Crystal record: CuAg3Ge2S4Te2 (P1)

This crystal was derived from Ag2GeS2Te (Imm2; itself a constructed crystal) by replacing 25% of the Ag by Cu in an ordered pattern.

Method
Our DFT code relaxed the cell in r2SCAN, with our DFT code's soft PAW datasets, plane waves to 500 eV, Gaussian smearing of 0.02 eV. That geometry also served for the hybrid HSE06 (VASP). A copy was also relaxed with PBEsol (our DFT code).

Computing times, on virtual CPUs of a shared AMD EPYC server
Method | k-points | One run
r2SCAN (our DFT code) | 4×4×4 | 2.4 min on 1 CPU
PBEsol (our DFT code) | 4×4×4 | 1.9 min on 1 CPU
r2SCAN+D3(BJ) (our DFT code) | 4×4×4 | 1.7 min on 1 CPU
HSE06 (VASP) | 3×3×2 | not given
PBE0-1/3+SOC (our DFT code) | 3×3×3 | 4.3 min on 16 CPUs
One run is the wall time to compute the 12-atom cell from scratch, at fixed geometry with those k-points, plus any analysis of its bands, orbitals and charges, which differs between methods. Semilocal runs correct the energies, forces and stresses of PBE0-1/3+SOC (our DFT code) for a coarse k-mesh, and a single run's time leaves them out.

Spin-orbit coupling is left out of the properties listed below, though the crystal holds Te. The formation energy's elemental references include the S8 molecule.

Structure
The crystal is triclinic (P1). Its primitive cell in extended XYZ format, in Å:
12
Lattice="2.0356 5.9243 -2.9275 2.0719 -5.9608 -2.9752 -4.1074 -0.0112 -5.9026" pbc="T T T"
S 2.006 4.084 -4.559
S 0.023 -2.11 -7.332
S 0.139 1.729 -7.614
S 1.934 -4.052 -4.656
Ge -0.032 0.037 -0.506
Ge 0.033 -0.112 -6.355
Cu 0.023 -3.87 -5.858
Ag -2.045 2.259 -8.711
Ag -0.108 3.731 -6.041
Ag -1.979 -2.162 -8.877
Te -2.066 0.123 -4.713
Te 2.072 0.059 -4.685

Stability
At 0 K, r2SCAN finds no imaginary vibration at the zone centre.

Properties
Property | Method and value
Band gap (eV) | r2SCAN gives 0.38, HSE06 gives 1.02, PBEsol gives 0.05
Formation energy (eV/atom) | r2SCAN gives −0.258, PBEsol gives −0.186
Volume per atom (Å³) | r2SCAN gives 24.01, PBEsol gives 23.21
Bulk modulus (GPa) | PBEsol gives 60

In r2SCAN the gap is direct in this ordered cell; the valence edge is mainly S p and Cu d. PBE0-1/3 typically makes a semiconductor's gap 1.1 eV too wide. The hybrid PBE0-1/3+SOC in our DFT code disagrees on the band gap, giving 2.27 eV.